Relaxed point defects in SrMg3SnN4 (Cm)

Each is one defect in a periodic cell, named by the atoms that it adds and removes. Nearby atoms may have rearranged, and its site needn't be the most stable one. Unless it was free, the lattice is the bulk crystal's, which may come from another functional.

N in place of one Sn atom (Mg24N33Sn7Sr8, charge -3, atomic moments summing to 1.3 μB), loosely relaxed in r2SCAN:
72
Lattice="-5.9782 -6.9054 6.0836 5.9782 -6.9054 -6.0836 6.1037 -6.9054 6.105" pbc="T T T"
N 6.818 -8.656 -3.819
Sn 4.824 -8.611 -3.296
Mg 7.097 -10.375 -2.651
N 4.842 -10.339 -2.073
N 4.788 -6.906 -2.08
Mg 9.143 -12.071 -0.987
Mg 3.078 -10.336 -0.986
Mg 3.018 -6.905 -1.021
N 1.936 -12.091 -0.882
N 1.925 -8.638 -0.883
N 1.924 -5.173 -0.882
N 7.973 -10.362 -0.837
Sr 6.051 -8.654 -0.015
Sr 6.105 -12.179 0.281
N 4.011 -13.799 0.871
N 9.915 -12.06 1.048
Mg 8.732 -13.81 1.137
Mg 2.512 -12.002 1.127
N 3.731 -10.347 1.142
Mg 2.532 -8.608 1.109
N 3.734 -6.905 1.084
Mg 2.532 -5.203 1.109
Mg 8.62 -10.383 1.156
N 3.275 -13.819 1.954
N 7.04 -13.811 2.166
N 6.849 -10.365 2.197
N 0.843 -12.062 2.264
N 0.841 -8.643 2.264
N 0.841 -5.168 2.265
Sn -1.152 -12.106 2.786
Sn -1.161 -8.633 2.806
Sn 4.854 -6.905 2.761
Sn -1.161 -5.179 2.807
Sn 4.842 -10.4 2.868
Mg 1.46 -13.812 3.26
Mg 7.011 -15.436 3.405
Mg 7.01 -12.186 3.404
Mg 1.122 -10.342 3.431
Mg 7.155 -8.657 3.37
Mg 1.126 -6.906 3.414
N -1.136 -10.379 4.009
N 4.927 -8.586 3.992
N -1.111 -6.906 4.014
N 5.031 -15.783 4.287
N 5.03 -11.84 4.286
Mg -2.925 -6.905 4.996
Mg 3.19 -15.56 5.109
Mg 3.189 -12.063 5.108
Mg -2.901 -10.381 5.095
Mg 3.164 -8.646 5.097
N 2.025 -13.811 5.231
N 1.995 -10.355 5.246
N -4.04 -8.625 5.202
N 2.071 -6.905 5.199
Sr 5.879 -13.812 5.788
Sr 6.038 -6.906 6.029
Sr 6.072 -17.232 6.102
Sr 0.07 -12.053 6.069
Sr 6.068 -10.392 6.101
Sr 0.126 -8.529 6.369
N 3.935 -8.656 7.133
Mg 2.609 -13.81 7.224
N -2.246 -10.369 7.223
Mg 2.641 -10.333 7.24
Mg -3.471 -8.721 7.211
N 3.758 -15.533 7.281
N 3.76 -12.087 7.28
N 0.897 -13.811 8.317
N 0.87 -10.351 8.28
Sn -1.137 -10.315 8.951
Mg 1.176 -12.06 9.454
N -1.051 -12.129 10.075

N in place of one Sn atom (Mg24N33Sn7Sr8, charge -2, atomic moments summing to 0.7 μB), loosely relaxed in r2SCAN:
72
Lattice="-5.9782 -6.9054 6.0836 5.9782 -6.9054 -6.0836 6.1037 -6.9054 6.105" pbc="T T T"
N 6.865 -8.611 -3.812
Sn 4.832 -8.627 -3.308
Mg 7.115 -10.362 -2.657
N 4.865 -10.34 -2.075
N 4.867 -6.906 -2.085
Mg 9.138 -12.068 -0.989
Mg 3.074 -10.33 -1.02
Mg 3.054 -6.906 -1.026
N 1.921 -12.079 -0.904
N 1.938 -8.627 -0.919
N 1.939 -5.185 -0.92
N 7.961 -10.371 -0.827
Sr 6.03 -8.674 0.051
Sr 6.111 -12.133 0.204
N 3.751 -13.814 0.931
Mg 8.692 -13.811 1.116
N 9.885 -12.073 1.068
Mg 2.497 -11.979 1.083
N 3.726 -10.354 1.131
Mg 2.528 -8.609 1.088
N 3.73 -6.906 1.078
Mg 2.528 -5.202 1.087
Mg 8.605 -10.387 1.168
N 4.366 -13.774 1.99
N 6.955 -13.814 2.11
N 6.821 -10.376 2.185
N 0.887 -12.106 2.272
N 0.842 -8.649 2.253
N 0.843 -5.163 2.252
Sn -1.146 -12.091 2.775
Sn -1.158 -8.623 2.805
Sn 4.831 -6.907 2.777
Sn -1.158 -5.189 2.806
Sn 4.819 -10.42 2.875
Mg 6.973 -15.441 3.393
Mg 1.156 -13.812 3.448
Mg 6.973 -12.184 3.392
Mg 1.137 -10.355 3.427
Mg 7.125 -8.669 3.36
Mg 1.145 -6.906 3.393
N -1.113 -10.377 4.007
N 4.915 -8.599 3.993
N -1.112 -6.906 4.064
N 5.016 -15.781 4.31
N 5.018 -11.838 4.316
Mg -2.978 -6.905 4.96
Mg 3.166 -15.555 5.123
Mg 3.167 -12.068 5.125
Mg -2.904 -10.388 5.063
Mg 3.161 -8.649 5.095
N -4.056 -8.638 5.178
N 2.067 -6.906 5.189
N 2.005 -13.811 5.266
N 1.982 -10.347 5.257
Sr 5.886 -13.81 5.821
Sr 6.019 -6.906 6.019
Sr 6.064 -17.222 6.093
Sr 0.053 -12.041 6.134
Sr 6.067 -10.398 6.095
Sr 0.137 -8.58 6.288
Mg 2.598 -13.812 7.247
N -2.252 -10.362 7.214
Mg -3.48 -8.736 7.166
N 3.907 -8.643 7.152
N 3.738 -15.539 7.299
N 3.736 -12.085 7.301
Mg 2.627 -10.33 7.253
N 0.874 -13.812 8.324
N 0.843 -10.342 8.269
Sn -1.158 -10.3 8.959
Mg 1.147 -12.05 9.443
N -1.063 -12.12 10.076

N in place of one Sn atom (Mg24N33Sn7Sr8, charge -4, atomic moments summing to 0.7 μB), loosely relaxed in r2SCAN:
72
Lattice="-5.9782 -6.9054 6.0836 5.9782 -6.9054 -6.0836 6.1037 -6.9054 6.105" pbc="T T T"
N 6.796 -8.663 -3.861
Sn 4.82 -8.607 -3.3
Mg 7.099 -10.367 -2.667
N 4.838 -10.339 -2.071
N 4.764 -6.908 -2.076
Mg 9.133 -12.077 -0.975
Mg 3.083 -10.351 -0.967
Mg 3.014 -6.908 -1.011
N 1.935 -12.093 -0.885
N 7.98 -10.35 -0.856
N 1.937 -8.646 -0.866
N 1.939 -5.17 -0.865
Sr 0.005 -10.356 0.021
Sr 6.05 -8.668 -0.029
Sr 0.008 -3.458 0.023
Sr 6.048 -12.217 0.338
N 4.023 -13.82 0.822
Mg 8.72 -13.814 1.145
N 9.882 -12.058 1.059
Mg 8.606 -10.382 1.146
Mg 2.537 -8.611 1.123
N 3.731 -6.908 1.095
Mg 2.537 -5.205 1.124
Mg 2.598 -12.059 1.15
N 3.742 -10.332 1.157
N 3.235 -13.808 1.975
N 7.056 -13.813 2.214
N 0.816 -12.057 2.222
N 6.848 -10.363 2.204
N 0.837 -8.646 2.264
N 0.836 -5.171 2.263
Sn -1.16 -12.115 2.784
Sn -1.168 -8.637 2.806
Sn 4.851 -6.908 2.773
Sn -1.168 -5.178 2.806
Sn 4.843 -10.404 2.889
Mg 1.551 -13.813 3.198
Mg 7.023 -15.451 3.427
Mg 7.024 -12.175 3.428
Mg 1.12 -10.355 3.418
Mg 7.16 -8.652 3.373
Mg 1.103 -6.908 3.43
N -1.14 -10.382 4.013
N 4.922 -8.585 4.002
N -1.106 -6.908 3.99
N 5.06 -15.802 4.321
N 5.062 -11.823 4.323
Mg -2.881 -6.908 5.045
Mg 3.2 -15.556 5.093
Mg 3.201 -12.071 5.094
Mg -2.895 -10.37 5.118
Mg 3.156 -8.646 5.108
N 2.026 -13.813 5.219
N 2.002 -10.372 5.229
N -4.044 -8.629 5.198
N 2.058 -6.908 5.206
Sr 5.887 -13.813 5.802
Sr 0.073 -12.057 6.055
Sr 0.07 -8.507 6.419
N 3.904 -8.663 7.143
Mg 2.602 -13.814 7.217
N -2.239 -10.39 7.243
Mg 2.628 -10.34 7.23
Mg -3.376 -8.657 7.234
N 3.747 -15.535 7.285
N 3.746 -12.093 7.286
N 0.886 -13.814 8.305
N 0.87 -10.358 8.288
Sn -1.135 -10.319 8.972
Mg 1.183 -12.07 9.457
N -1.056 -12.137 10.086
Sr 0.13 -13.814 12.156

Sr in place of one N atom (Mg24N31Sn8Sr9, charge +1), loosely relaxed in r2SCAN:
72
Lattice="-5.9782 -6.9054 6.0836 5.9782 -6.9054 -6.0836 6.1037 -6.9054 6.105" pbc="T T T"
N 6.766 -8.636 -3.86
Sn 4.704 -8.605 -3.208
Mg 7.044 -10.366 -2.7
N 4.868 -10.495 -2.05
Mg 3.029 -10.356 -1.086
Mg 2.853 -6.906 -1.119
Mg 9.139 -12.101 -0.967
Sr 5.851 -6.919 -0.992
N 1.892 -12.076 -0.92
N 7.951 -10.404 -0.851
N 1.841 -8.653 -0.897
N 1.845 -5.157 -0.898
Sr 6.069 -12.248 -0.106
Sr 11.978 -13.805 0.092
Sr -0.06 -10.368 0.063
Sr -0.063 -3.436 0.064
Sr 5.966 -9.314 0.282
N 3.809 -6.904 0.876
Mg 2.54 -5.191 1.05
N 9.856 -12.066 1.066
Mg 2.5 -11.972 1.053
N 3.748 -10.342 1.113
Mg 2.542 -8.616 1.05
Mg 8.658 -13.81 1.154
Mg 8.653 -10.403 1.172
N 3.41 -13.808 1.37
N 6.799 -13.811 2.165
N 0.793 -12.058 2.205
N 6.837 -10.383 2.249
N 0.823 -8.6 2.186
N 0.82 -5.196 2.186
Sn 4.833 -6.903 2.651
Sn 4.811 -13.811 2.833
Sn -1.196 -8.577 2.784
Sn -1.2 -5.222 2.786
Mg 1.758 -13.799 2.901
Sn -1.257 -12.102 2.885
Sn 4.785 -10.389 2.868
Mg 1.182 -6.899 3.326
Mg 7.097 -15.542 3.384
Mg 7.1 -12.082 3.385
Mg 1.074 -10.338 3.375
Mg 7.125 -8.607 3.365
N 4.879 -8.582 3.937
N -1.113 -10.207 4.031
N 4.916 -15.541 4.051
N 4.916 -12.083 4.056
N -1.144 -6.9 4.079
N 2.186 -13.807 4.974
Mg -2.951 -10.354 5
Mg 3.137 -15.599 5.122
Mg 3.137 -12.019 5.124
Mg 3.161 -8.61 5.113
Mg -2.986 -6.905 5.102
N 1.974 -10.308 5.224
N -4.094 -8.636 5.173
N 1.985 -6.903 5.206
Sr 0.091 -8.474 5.977
Sr 5.989 -13.808 6.116
Sr -0.019 -11.413 6.339
Mg 2.598 -13.809 7.117
Mg -3.484 -8.738 7.145
N 3.879 -8.652 7.135
N 3.773 -15.527 7.203
N 3.769 -12.089 7.207
N -2.233 -10.37 7.189
Mg 2.668 -10.311 7.247
N 0.839 -13.813 8.137
N 0.855 -10.334 8.319
Sn -1.192 -10.329 8.941
Mg 1.152 -12.107 9.441
N -1.1 -12.129 10.021

Sr in place of one N atom (Mg24N31Sn8Sr9, charge +3), loosely relaxed in r2SCAN:
72
Lattice="-5.9782 -6.9054 6.0836 5.9782 -6.9054 -6.0836 6.1037 -6.9054 6.105" pbc="T T T"
N 6.763 -8.616 -3.981
Sn 4.837 -8.571 -3.276
Mg 7.059 -10.319 -2.75
N 4.933 -10.317 -2.078
N 4.971 -6.906 -1.952
N 1.97 -11.966 -1.121
Mg 9.019 -11.996 -1.146
N 1.993 -5.243 -0.969
Mg 3.277 -10.312 -0.9
N 7.914 -10.32 -0.897
N 1.997 -8.711 -0.895
Mg 3.17 -6.934 -0.854
Sr 5.926 -12.034 -0.004
Sr 5.941 -8.708 0.017
Sr -0.415 -10.268 0.517
Mg 8.904 -13.654 0.852
Mg 2.476 -11.962 1.096
Mg 8.497 -10.363 1.122
N 3.726 -10.307 1.125
Mg 2.505 -5.152 1.093
N 3.541 -13.717 1.209
N 9.807 -11.966 1.181
Mg 2.477 -8.641 1.162
N 3.611 -6.891 1.174
N 0.739 -5.143 2.119
N 0.757 -12.018 2.183
N 6.778 -10.325 2.154
N 0.71 -8.584 2.232
Sn 4.887 -6.838 2.73
Sn 4.798 -10.216 2.83
Sn -1.222 -5.124 2.782
Sn -1.205 -12.119 2.894
Sn -1.308 -8.541 2.874
Sr 7.45 -14.991 3.008
Sn 4.513 -13.672 3.082
Mg 1.318 -13.782 3.177
Mg 7.231 -8.586 3.244
Mg 1.078 -6.852 3.336
Mg 1.051 -10.318 3.389
Mg 6.981 -11.819 3.527
N -1.126 -10.326 4.034
N 4.904 -8.484 4.03
N -1.132 -6.823 4.067
N 5.172 -15.901 4.235
N 4.98 -11.733 4.216
Mg 6.992 -17.248 4.32
N 2.754 -13.804 4.662
Mg 3.298 -15.726 5.022
Mg 3.06 -8.588 5.019
Mg 3.201 -11.873 5.13
Mg -2.92 -10.355 5.053
N -4.002 -8.581 5.084
Mg -2.901 -6.825 5.147
N 1.921 -10.29 5.212
N 1.911 -6.841 5.233
Sr -0.129 -8.638 5.934
Sr 6.107 -13.809 6.081
Sr -0.093 -11.966 6.105
Sr 6.095 -10.169 6.098
Mg 2.672 -13.907 6.914
N -2.258 -10.342 7.121
Mg -3.439 -8.604 7.143
N 3.744 -15.583 7.245
Mg 2.53 -10.282 7.172
N 3.453 -12.094 7.444
N 3.6 -8.552 7.392
N 0.852 -13.892 7.957
N 0.865 -10.448 8.295
Sn -1.172 -10.392 8.831
Mg 1.732 -12.295 8.925
N -1.132 -12.091 10.075
Sr 0.174 -13.621 11.973

Sr in place of one N atom (Mg24N31Sn8Sr9, charge +5), relaxed in r2SCAN:
72
Lattice="-5.9782 -6.9054 6.0836 5.9782 -6.9054 -6.0836 6.1037 -6.9054 6.105" pbc="T T T"
N 6.754 -8.72 -4.022
Sn 4.805 -8.608 -3.323
Mg 7.135 -10.321 -2.713
N 4.886 -10.347 -2.101
N 5.085 -6.906 -2.024
Mg 3.049 -10.387 -1.141
Mg 3.134 -6.906 -1.062
N 1.916 -12.09 -0.967
N 1.991 -8.625 -0.962
N 1.991 -5.187 -0.962
Mg 9.097 -12.111 -0.936
N 7.93 -10.308 -0.831
Sr 0.094 -6.905 -0.065
Sr 6.071 -12.104 -0.005
Sr 0.169 -10.421 -0.01
Sr 5.572 -8.912 0.001
Sr 0.169 -3.389 -0.01
Mg 2.532 -11.97 1.049
N 3.729 -10.339 1.051
Mg 2.561 -8.62 1.054
N 3.761 -6.905 1.057
Mg 2.562 -5.19 1.054
Mg 8.542 -13.811 1.15
N 9.675 -12.067 1.173
Mg 8.481 -10.366 1.253
N 3.331 -13.811 1.401
N 6.725 -13.811 2.127
N 0.776 -11.996 2.062
N 6.74 -10.395 2.203
N 0.87 -8.638 2.177
N 0.87 -5.173 2.177
Mg 1.327 -13.811 2.703
Sn -1.088 -8.705 2.724
Sn -1.088 -5.106 2.724
Sn 4.784 -13.811 2.809
Sn -1.174 -12.108 2.76
Sn 4.776 -10.391 2.787
Sn 4.817 -6.906 2.772
Mg 7.145 -15.51 3.339
Mg 7.145 -12.112 3.339
Mg 1.255 -6.905 3.29
Mg 1.157 -10.396 3.371
Mg 7.016 -8.712 3.374
N -1.427 -6.905 3.828
N -1.093 -10.369 3.983
N 4.874 -8.642 4.009
N 4.937 -15.517 4.056
N 4.937 -12.105 4.056
Mg -2.929 -10.329 4.943
N -4.062 -8.626 5.117
Mg 3.119 -8.605 5.148
Mg -2.95 -6.905 5.246
N 1.936 -6.905 5.198
Mg 3.552 -16.083 5.316
Mg 3.552 -11.539 5.316
N 1.952 -10.408 5.252
Sr 6.003 -6.905 5.947
Sr -0.406 -11.804 6.084
Sr 0.093 -8.612 6.079
Sr 2.049 -13.811 6.155
N -2.249 -10.377 7.135
Mg -3.446 -8.746 7.133
N 3.615 -15.443 7.306
N 3.615 -12.178 7.306
Mg 2.503 -10.35 7.336
N 3.697 -8.649 7.257
N 0.896 -13.811 8.284
N 0.762 -10.321 8.287
Mg 2.97 -13.811 8.626
Sn -1.202 -10.326 8.871
Mg 1.038 -12.005 9.458
N -1.105 -12.075 10.092

Sr in place of one N atom (Mg24N31Sn8Sr9, charge -1), loosely relaxed in r2SCAN:
72
Lattice="-5.9782 -6.9054 6.0836 5.9782 -6.9054 -6.0836 6.1037 -6.9054 6.105" pbc="T T T"
N 6.864 -8.615 -3.857
Sn 4.85 -8.622 -3.264
Mg 7.291 -10.308 -2.698
N 4.87 -6.873 -2.055
N 4.807 -10.321 -1.993
Mg 3.063 -6.894 -0.984
Mg 2.983 -3.459 -1.049
N 1.985 -12.08 -0.889
Mg 9.12 -12.079 -0.944
N 7.899 -10.357 -0.766
Mg 3.076 -10.341 -0.825
N 1.891 -5.186 -0.823
N 1.947 -8.634 -0.655
Sr 6.01 -11.978 -0.078
Sr 6.133 -8.584 0.034
Sr -0.012 -3.442 0.034
N 4.048 -13.776 0.91
N 9.915 -12.048 1.001
Mg 2.574 -12.24 1.059
Mg 2.627 -5.11 1.106
Mg 8.795 -13.732 1.228
Mg 8.636 -10.379 1.171
Mg 2.55 -8.516 1.249
N 3.787 -6.856 1.155
Sr 6.035 -14.938 1.49
N 3.439 -10.389 1.46
N 0.804 -12.115 2.12
N 6.857 -10.359 2.249
N 0.875 -5.11 2.265
N 0.925 -8.652 2.489
Sn -1.144 -8.592 2.503
Sn -1.161 -12.081 2.74
Sn -1.161 -5.103 2.788
Sn 4.88 -10.361 2.897
Sn 4.881 -6.923 2.867
Sn 3.933 -13.571 3.109
Mg 1.693 -10.505 3.065
Mg 1.143 -13.761 3.438
Mg 7.139 -12.127 3.442
Mg 7.162 -8.634 3.424
Mg 1.122 -6.814 3.435
N -1.544 -10.29 3.649
Mg 7.203 -15.71 3.735
N -1.165 -6.927 3.82
N 5.147 -15.135 3.853
N 4.89 -8.633 4.089
N 5.015 -11.998 4.174
Mg -2.859 -6.912 5.025
Mg 3.162 -15.563 5.065
Sr -0.033 -9.07 5.111
N 1.998 -10.379 5.161
N -4.075 -8.602 5.222
Mg 3.124 -8.612 5.198
N 1.922 -13.813 5.346
Mg 3.138 -12.052 5.279
N 1.853 -6.922 5.388
Sr 6.056 -13.766 5.959
Sr 6.073 -17.461 6.127
Sr 6.097 -6.965 6.102
Sr 0.01 -12.158 6.303
N -1.922 -10.323 6.871
N 3.842 -15.52 6.993
Mg -3.29 -8.637 7.143
N 3.859 -8.642 7.214
Mg 2.636 -13.821 7.263
N 3.744 -12.037 7.275
Mg 2.567 -10.311 7.295
N 0.914 -13.829 8.36
N 0.838 -10.312 8.464
Sn -1.445 -10.364 8.963
Mg 1.133 -12.072 9.527
N -0.985 -12.224 10.233

Sr in place of one N atom (Mg24N31Sn8Sr9, charge +2, atomic moments summing to 0.7 μB), loosely relaxed in r2SCAN:
72
Lattice="-5.9782 -6.9054 6.0836 5.9782 -6.9054 -6.0836 6.1037 -6.9054 6.105" pbc="T T T"
N 6.765 -8.612 -3.828
Sn 4.711 -8.613 -3.29
Mg 7.042 -10.355 -2.685
N 4.843 -10.423 -2.072
Mg 3.026 -10.355 -1.073
Mg 2.859 -6.903 -1.075
Sr 5.938 -6.913 -1.095
Mg 9.114 -12.101 -0.995
N 1.885 -12.075 -0.905
N 1.865 -8.651 -0.899
N 1.865 -5.156 -0.899
N 7.932 -10.395 -0.844
Sr 6.067 -12.234 -0.074
Sr 11.976 -13.808 0.033
Sr 5.937 -9.262 0.324
N 3.836 -6.903 0.856
N 9.835 -12.069 1.028
Mg 8.634 -13.809 1.129
Mg 2.496 -11.969 1.061
N 3.749 -10.343 1.118
Mg 2.546 -8.617 1.065
Mg 2.545 -5.19 1.065
Mg 8.633 -10.398 1.163
N 3.414 -13.809 1.383
N 6.799 -13.809 2.163
N 0.816 -8.62 2.197
N 0.816 -5.185 2.198
N 0.788 -12.098 2.254
N 6.837 -10.383 2.253
Sn 4.836 -6.903 2.647
Sn -1.266 -12.099 2.795
Sn -1.203 -8.599 2.789
Sn -1.204 -5.207 2.789
Mg 1.815 -13.808 2.886
Sn 4.82 -13.809 2.852
Sn 4.787 -10.393 2.875
Mg 1.147 -6.903 3.339
Mg 7.11 -15.532 3.385
Mg 7.109 -12.085 3.385
Mg 1.065 -10.356 3.397
Mg 7.137 -8.606 3.363
N 4.875 -8.579 3.936
N -1.135 -10.289 4.011
N 4.933 -15.54 4.074
N 4.934 -12.078 4.075
N -1.152 -6.903 4.072
N 2.24 -13.809 4.957
Mg -2.952 -10.357 5.011
Mg 3.146 -15.612 5.131
Mg 3.146 -12.006 5.131
Mg 3.136 -8.61 5.088
Mg -2.983 -6.904 5.113
N 1.955 -10.317 5.239
N -4.095 -8.637 5.179
N 1.965 -6.903 5.203
Sr 0.09 -8.479 6.01
Sr 6.045 -17.249 6.132
Sr 5.972 -13.809 6.126
Sr 6.046 -10.369 6.131
Sr -0.041 -11.449 6.407
Mg 2.611 -13.809 7.121
Mg -3.483 -8.743 7.145
N 3.856 -8.643 7.111
N 3.773 -15.536 7.209
N 3.772 -12.081 7.209
N -2.23 -10.369 7.201
Mg 2.655 -10.313 7.246
N 0.846 -13.809 8.132
N 0.859 -10.329 8.336
Sn -1.191 -10.32 8.957
Mg 1.16 -12.106 9.445
N -1.104 -12.132 10.02

Sr in place of one N atom (Mg24N31Sn8Sr9, charge +4, atomic moments summing to 0.4 μB), relaxed in r2SCAN:
72
Lattice="-5.9782 -6.9054 6.0836 5.9782 -6.9054 -6.0836 6.1037 -6.9054 6.105" pbc="T T T"
N 6.767 -8.683 -4.02
Sn 4.815 -8.583 -3.334
Mg 7.132 -10.31 -2.721
N 4.872 -10.336 -2.115
N 4.997 -6.905 -2.014
Mg 3.038 -10.384 -1.139
Mg 3.101 -6.906 -1.061
N 1.928 -12.093 -0.966
N 1.979 -8.63 -0.95
N 1.979 -5.181 -0.951
Mg 9.099 -12.1 -0.93
N 7.934 -10.315 -0.847
Sr 0.074 -6.905 -0.068
Sr 6.062 -12.12 0.028
Sr 0.123 -10.413 -0.022
Sr 5.556 -8.924 -0.032
Sr 0.123 -3.398 -0.022
Mg 2.542 -11.992 1.046
N 3.728 -10.341 1.054
Mg 2.556 -8.623 1.059
N 3.766 -6.905 1.071
Mg 2.556 -5.187 1.059
Mg 8.545 -13.811 1.157
N 9.677 -12.067 1.172
Mg 8.503 -10.348 1.211
N 3.46 -13.811 1.293
N 6.725 -13.811 2.142
N 0.789 -12.033 2.064
N 6.759 -10.373 2.177
N 0.864 -8.641 2.18
N 0.863 -5.169 2.179
Sn -1.164 -12.133 2.749
Sn -1.098 -8.715 2.712
Sn -1.098 -5.096 2.712
Sn 4.795 -10.377 2.781
Sn 4.812 -6.905 2.8
Mg 1.427 -13.811 2.861
Sn 4.76 -13.811 2.855
Mg 7.144 -15.519 3.335
Mg 7.144 -12.103 3.335
Mg 1.226 -6.905 3.306
Mg 1.153 -10.406 3.363
Mg 7.017 -8.714 3.39
N -1.408 -6.905 3.816
N -1.106 -10.381 3.968
N 4.873 -8.648 4.018
N 5.013 -15.561 4.052
N 5.013 -12.061 4.052
Mg -2.94 -10.332 4.944
N -4.05 -8.623 5.118
Mg 3.464 -15.948 5.2
Mg 3.464 -11.674 5.2
N 1.955 -10.401 5.237
Mg 3.121 -8.617 5.153
Mg -2.917 -6.905 5.247
N 1.938 -6.906 5.202
Sr 6.061 -6.905 5.996
Sr -0.422 -11.792 6.052
Sr 0.084 -8.596 6.112
Sr 1.965 -13.811 6.271
N -2.25 -10.375 7.138
Mg -3.436 -8.725 7.13
N 3.618 -15.427 7.286
N 3.617 -12.194 7.286
Mg 2.525 -10.369 7.295
N 3.699 -8.649 7.256
N 0.781 -10.343 8.261
N 0.891 -13.811 8.391
Mg 2.975 -13.811 8.657
Sn -1.183 -10.339 8.865
Mg 1.039 -12.003 9.474
N -1.106 -12.069 10.101

Sr in place of one Sn atom (Mg24N32Sn7Sr9, charge -2), loosely relaxed in r2SCAN:
72
Lattice="-5.9782 -6.9054 6.0836 5.9782 -6.9054 -6.0836 6.1037 -6.9054 6.105" pbc="T T T"
N 6.84 -8.632 -3.873
Sn 4.829 -8.623 -3.322
Mg 7.126 -10.372 -2.705
N 4.862 -10.338 -2.083
N 4.916 -6.908 -2.074
N 1.902 -12.057 -0.983
Mg 9.091 -12.111 -0.97
Mg 3.081 -10.348 -1.01
Mg 3.113 -6.908 -1.006
N 7.945 -10.392 -0.853
N 1.976 -8.626 -0.887
N 1.976 -5.19 -0.886
Sr 0.033 -10.402 -0.017
Sr 6.038 -8.729 0.008
Sr 0.075 -6.907 -0.025
Sr 0.032 -3.413 -0.019
Sr 5.925 -12.197 0.175
N 3.749 -13.813 0.836
Mg 2.566 -12.139 1.022
N 9.83 -12.104 1.09
N 3.721 -10.373 1.136
Mg 2.564 -8.644 1.11
N 3.699 -6.908 1.083
Mg 2.565 -5.172 1.111
Mg 8.594 -13.814 1.177
Mg 8.56 -10.445 1.157
N 0.863 -12.089 2.212
N 6.808 -10.365 2.173
N 0.808 -8.633 2.184
N 0.808 -5.182 2.183
N 6.882 -13.813 2.271
Sn 4.841 -6.906 2.74
Sn -1.148 -12.097 2.761
Sn -1.193 -8.649 2.784
Sn -1.193 -5.166 2.785
Sn 4.831 -10.339 2.867
Sr 4.476 -13.812 3.075
Mg 7.203 -8.638 3.274
Mg 7.08 -15.521 3.427
Mg 1.154 -13.814 3.385
Mg 7.078 -12.105 3.429
Mg 1.148 -10.349 3.379
Mg 1.084 -6.907 3.402
N -1.118 -6.907 3.947
N -1.116 -10.383 4
N 4.88 -8.557 3.997
N 5.038 -15.858 4.314
N 5.037 -11.769 4.316
Mg -2.921 -6.908 5.004
N 2.212 -13.814 5.114
Mg -2.898 -10.372 5.073
N -4.077 -8.664 5.102
Mg 3.114 -8.609 5.113
Mg 3.21 -15.658 5.22
Mg 3.208 -11.969 5.22
N 1.967 -10.328 5.231
N 1.96 -6.908 5.233
Sr 6.052 -6.906 5.986
Sr 0.06 -11.993 6.091
Sr -0.053 -8.523 6.258
Mg -3.412 -8.581 7.105
Mg 2.611 -13.813 7.174
N -2.257 -10.348 7.219
Mg 2.582 -10.276 7.241
N 3.852 -8.617 7.173
N 3.654 -15.58 7.326
N 3.654 -12.046 7.326
N 0.85 -13.813 8.194
N 0.83 -10.356 8.256
Sn -1.148 -10.385 8.949
Mg 1.223 -12.082 9.358
N -1.098 -12.164 10.082

Sr in place of one Sn atom (Mg24N32Sn7Sr9, charge -1, atomic moments summing to 0.7 μB), loosely relaxed in r2SCAN:
72
Lattice="-5.9782 -6.9054 6.0836 5.9782 -6.9054 -6.0836 6.1037 -6.9054 6.105" pbc="T T T"
N 6.831 -8.627 -3.861
Sn 4.817 -8.624 -3.309
Mg 7.13 -10.369 -2.699
N 4.875 -10.342 -2.076
N 4.909 -6.908 -2.06
N 1.93 -12.076 -0.966
Mg 9.103 -12.109 -0.968
Mg 3.094 -10.34 -1.012
Mg 3.11 -6.908 -0.997
N 1.975 -8.63 -0.894
N 1.974 -5.185 -0.894
N 7.946 -10.396 -0.844
Sr 6.042 -8.708 0.021
Sr 0.075 -6.907 -0.03
Sr 5.987 -12.152 0.107
N 3.667 -13.813 0.807
Mg 2.522 -12.081 1.037
N 9.823 -12.109 1.099
N 3.735 -10.383 1.136
Mg 2.571 -8.646 1.111
N 3.707 -6.907 1.092
Mg 2.571 -5.169 1.111
Mg 8.578 -13.813 1.172
Mg 8.567 -10.441 1.167
N 6.82 -13.813 2.225
N 0.852 -12.094 2.222
N 6.819 -10.366 2.19
N 0.816 -8.638 2.18
N 0.816 -5.178 2.181
Sn -1.161 -12.097 2.774
Sn -1.178 -8.653 2.78
Sn 4.846 -6.908 2.753
Sn -1.178 -5.163 2.78
Sn 4.84 -10.34 2.87
Sr 4.431 -13.813 3.049
Mg 7.207 -8.638 3.28
Mg 7.068 -15.508 3.418
Mg 1.123 -13.813 3.409
Mg 7.068 -12.119 3.417
Mg 1.151 -10.352 3.385
Mg 1.109 -6.908 3.383
N -1.104 -10.379 4.008
N 4.898 -8.565 4.011
N -1.1 -6.908 3.956
N 5.023 -15.82 4.299
N 5.023 -11.806 4.299
Mg -2.929 -6.908 4.913
N 2.205 -13.813 5.119
Mg -2.885 -10.381 5.072
N -4.048 -8.645 5.117
Mg 3.125 -8.613 5.116
Mg 3.2 -15.652 5.223
Mg 3.2 -11.974 5.223
N 1.968 -10.326 5.24
N 1.971 -6.908 5.222
Sr 6.014 -6.908 6.018
Sr 6.112 -17.285 6.086
Sr 0.064 -12.012 6.105
Sr 6.112 -10.34 6.086
Sr 0.008 -8.57 6.191
Mg -3.456 -8.639 7.121
Mg 2.619 -13.813 7.179
N -2.244 -10.337 7.22
N 3.845 -8.612 7.183
N 3.664 -15.579 7.327
N 3.665 -12.047 7.327
Mg 2.59 -10.28 7.251
N 0.861 -13.813 8.214
N 0.841 -10.354 8.274
Sn -1.138 -10.381 8.954
Mg 1.229 -12.083 9.364
N -1.08 -12.156 10.094
